Relaxed structures: LiAgAl2Se4

In LiAgAl2Se4, one Ag atom in 4 was replaced by Zn or Cd. All runs used one cell of 32 atoms, in which the atoms and the lattice relaxed.

LiAgAl2Se4 (I-4), relaxed in vdW-DF3-opt2 (Quantum ESPRESSO):
{"group": "I-4", "cell": {"a": 5.921, "c": 10.895}, "sites": [["Ag", "2d", 0, 0.5, 0.75], ["Al", "2b", 0, 0, 0.5], ["Al", "2c", 0, 0.5, 0.25], ["Li", "2a", 0, 0, 0], ["Se", "8g", 0.2238, 0.2581, 0.3796]]}

LiAgAl2Se4 (I-4), relaxed in rev-vdW-DF2 (CP2K):
{"group": "I-4", "cell": {"a": 5.964, "c": 10.921}, "sites": [["Ag", "2d", 0, 0.5, 0.75], ["Al", "2b", 0, 0, 0.5], ["Al", "2c", 0, 0.5, 0.25], ["Li", "2a", 0, 0, 0], ["Se", "8g", 0.2227, 0.258, 0.3795]]}

Zn substituting for Ag in LiAgAl2Se4 (I-4), 1 in 4, relaxed in r2SCAN (our DFT code):
{"group": "I-4", "cell": {"a": 8.426, "c": 21.603}, "sites": [["Ag", "2a", 0, 0, 0], ["Ag", "2b", 0, 0, 0.5], ["Ag", "2d", 0, 0.5, 0.75], ["Al", "4e", 0, 0, 0.2498], ["Al", "4f", 0, 0.5, 0.501], ["Al", "8g", 0.2478, 0.2498, 0.3751], ["Li", "8g", 0.249, 0.25, 0.1255], ["Se", "8g", 0.011, 0.2694, 0.436], ["Se", "8g", 0.0123, 0.7692, 0.6854], ["Se", "8g", 0.0126, 0.2675, 0.9346], ["Se", "8g", 0.0138, 0.76, 0.1885], ["Zn", "2c", 0, 0.5, 0.25]]}

Zn substituting for Ag in LiAgAl2Se4 (I-4), 1 in 4, relaxed in PBEsol (our DFT code):
{"group": "I-4", "cell": {"a": 8.334, "c": 21.634}, "sites": [["Ag", "2a", 0, 0, 0], ["Ag", "2b", 0, 0, 0.5], ["Ag", "2d", 0, 0.5, 0.75], ["Al", "4e", 0, 0, 0.2501], ["Al", "4f", 0, 0.5, 0.5013], ["Al", "8g", 0.2471, 0.2494, 0.3753], ["Li", "8g", 0.2485, 0.2499, 0.1255], ["Se", "8g", 0.0079, 0.2662, 0.4364], ["Se", "8g", 0.0095, 0.7657, 0.6855], ["Se", "8g", 0.0104, 0.2636, 0.9347], ["Se", "8g", 0.0117, 0.7565, 0.1886], ["Zn", "2c", 0, 0.5, 0.25]]}

Zn substituting for Ag in LiAgAl2Se4 (I-4), 1 in 4, relaxed in vdW-DF3-opt2 (Quantum ESPRESSO):
{"group": "I-4", "cell": {"a": 8.398, "c": 21.761}, "sites": [["Ag", "2a", 0, 0, 0], ["Ag", "2b", 0, 0, 0.5], ["Ag", "2d", 0, 0.5, 0.75], ["Al", "4e", 0, 0, 0.2502], ["Al", "4f", 0, 0.5, 0.5008], ["Al", "8g", 0.2481, 0.2493, 0.3755], ["Li", "8g", 0.2486, 0.2496, 0.1255], ["Se", "8g", 0.0078, 0.2674, 0.4356], ["Se", "8g", 0.0092, 0.767, 0.685], ["Se", "8g", 0.0095, 0.2658, 0.9346], ["Se", "8g", 0.0115, 0.7596, 0.1878], ["Zn", "2c", 0, 0.5, 0.25]]}

Zn substituting for Ag in LiAgAl2Se4 (I-4), 1 in 4, relaxed in r2SCAN+D4 (our DFT code):
{"group": "I-4", "cell": {"a": 8.386, "c": 21.461}, "sites": [["Ag", "2a", 0, 0, 0], ["Ag", "2b", 0, 0, 0.5], ["Ag", "2d", 0, 0.5, 0.75], ["Al", "4e", 0, 0, 0.2499], ["Al", "4f", 0, 0.5, 0.5014], ["Al", "8g", 0.2473, 0.2499, 0.375], ["Li", "8g", 0.2487, 0.2503, 0.1255], ["Se", "8g", 0.0098, 0.2693, 0.436], ["Se", "8g", 0.011, 0.7689, 0.6852], ["Se", "8g", 0.0117, 0.2667, 0.9341], ["Se", "8g", 0.0126, 0.7592, 0.1885], ["Zn", "2c", 0, 0.5, 0.25]]}

Zn substituting for Ag in LiAgAl2Se4 (I-4), 1 in 4, relaxed in rev-vdW-DF2 (CP2K):
{"group": "I-4", "cell": {"a": 8.455, "c": 21.859}, "sites": [["Ag", "2a", 0, 0, 0], ["Ag", "2b", 0, 0, 0.5], ["Ag", "2d", 0, 0.5, 0.75], ["Al", "4e", 0, 0, 0.2505], ["Al", "4f", 0, 0.5, 0.5006], ["Al", "8g", 0.2482, 0.249, 0.3756], ["Li", "8g", 0.2487, 0.2496, 0.1254], ["Se", "8g", 0.0083, 0.2677, 0.4356], ["Se", "8g", 0.0097, 0.7673, 0.685], ["Se", "8g", 0.01, 0.2664, 0.9348], ["Se", "8g", 0.012, 0.7609, 0.1876], ["Zn", "2c", 0, 0.5, 0.25]]}

Cd substituting for Ag in LiAgAl2Se4 (I-4), 1 in 4, relaxed in r2SCAN (our DFT code):
{"group": "I-4", "cell": {"a": 8.499, "c": 21.597}, "sites": [["Ag", "2a", 0, 0, 0], ["Ag", "2b", 0, 0, 0.5], ["Ag", "2d", 0, 0.5, 0.75], ["Al", "4e", 0, 0, 0.2499], ["Al", "4f", 0, 0.5, 0.0014], ["Al", "8g", 0.2472, 0.7485, 0.6238], ["Cd", "2c", 0, 0.5, 0.25], ["Li", "8g", 0.2465, 0.2518, 0.6238], ["Se", "8g", 0.013, 0.2706, 0.9369], ["Se", "8g", 0.013, 0.2681, 0.4351], ["Se", "8g", 0.0132, 0.7752, 0.183], ["Se", "8g", 0.0135, 0.7691, 0.686]]}

Cd substituting for Ag in LiAgAl2Se4 (I-4), 1 in 4, relaxed in PBEsol (our DFT code):
{"group": "I-4", "cell": {"a": 8.392, "c": 21.69}, "sites": [["Ag", "2a", 0, 0, 0], ["Ag", "2b", 0, 0, 0.5], ["Ag", "2d", 0, 0.5, 0.75], ["Al", "4e", 0, 0, 0.2507], ["Al", "4f", 0, 0.5, 0.001], ["Al", "8g", 0.2468, 0.7493, 0.6235], ["Cd", "2c", 0, 0.5, 0.25], ["Li", "8g", 0.2466, 0.2518, 0.6238], ["Se", "8g", 0.0098, 0.2647, 0.4355], ["Se", "8g", 0.0105, 0.2664, 0.9369], ["Se", "8g", 0.0107, 0.7651, 0.686], ["Se", "8g", 0.0108, 0.7708, 0.1837]]}

Cd substituting for Ag in LiAgAl2Se4 (I-4), 1 in 4, relaxed in vdW-DF3-opt2 (Quantum ESPRESSO):
{"group": "I-4", "cell": {"a": 8.458, "c": 21.793}, "sites": [["Ag", "2a", 0, 0, 0], ["Ag", "2b", 0, 0, 0.5], ["Ag", "2d", 0, 0.5, 0.75], ["Al", "4e", 0, 0, 0.2504], ["Al", "4f", 0, 0.5, 0.0014], ["Al", "8g", 0.2467, 0.7487, 0.6235], ["Cd", "2c", 0, 0.5, 0.25], ["Li", "8g", 0.2465, 0.2518, 0.6239], ["Se", "8g", 0.0095, 0.2662, 0.4348], ["Se", "8g", 0.0098, 0.2685, 0.9366], ["Se", "8g", 0.0103, 0.7668, 0.6856], ["Se", "8g", 0.0104, 0.7731, 0.1828]]}

Cd substituting for Ag in LiAgAl2Se4 (I-4), 1 in 4, relaxed in r2SCAN+D4 (our DFT code):
{"group": "I-4", "cell": {"a": 8.456, "c": 21.481}, "sites": [["Ag", "2a", 0, 0, 0], ["Ag", "2b", 0, 0, 0.5], ["Ag", "2d", 0, 0.5, 0.75], ["Al", "4e", 0, 0, 0.2501], ["Al", "4f", 0, 0.5, 0.0012], ["Al", "8g", 0.2472, 0.7488, 0.6238], ["Cd", "2c", 0, 0.5, 0.25], ["Li", "8g", 0.2466, 0.2517, 0.6238], ["Se", "8g", 0.0118, 0.2679, 0.435], ["Se", "8g", 0.0119, 0.2699, 0.9366], ["Se", "8g", 0.012, 0.7745, 0.183], ["Se", "8g", 0.0123, 0.7686, 0.6858]]}

Cd substituting for Ag in LiAgAl2Se4 (I-4), 1 in 4, relaxed in HSE06 (VASP):
{"group": "I-4", "cell": {"a": 8.495, "c": 21.675}, "sites": [["Ag", "2a", 0, 0, 0], ["Ag", "2b", 0, 0, 0.5], ["Ag", "2d", 0, 0.5, 0.75], ["Al", "4e", 0, 0, 0.2499], ["Al", "4f", 0, 0.5, 0.0014], ["Al", "8g", 0.2471, 0.7486, 0.6237], ["Cd", "2c", 0, 0.5, 0.25], ["Li", "8g", 0.2467, 0.2519, 0.6239], ["Se", "8g", 0.013, 0.2687, 0.4349], ["Se", "8g", 0.0131, 0.2713, 0.9368], ["Se", "8g", 0.0137, 0.7757, 0.1828], ["Se", "8g", 0.0137, 0.7697, 0.6858]]}

Cd substituting for Ag in LiAgAl2Se4 (I-4), 1 in 4, relaxed in rev-vdW-DF2 (CP2K):
{"group": "I-4", "cell": {"a": 8.51, "c": 21.91}, "sites": [["Ag", "2a", 0, 0, 0], ["Ag", "2b", 0, 0, 0.5], ["Ag", "2d", 0, 0.5, 0.75], ["Al", "4e", 0, 0, 0.2507], ["Al", "4f", 0, 0.5, 0.0012], ["Al", "8g", 0.2465, 0.7491, 0.6233], ["Cd", "2c", 0, 0.5, 0.25], ["Li", "8g", 0.2466, 0.2519, 0.6239], ["Se", "8g", 0.0097, 0.2667, 0.4349], ["Se", "8g", 0.0104, 0.2688, 0.9366], ["Se", "8g", 0.0107, 0.7671, 0.6855], ["Se", "8g", 0.0111, 0.773, 0.1831]]}
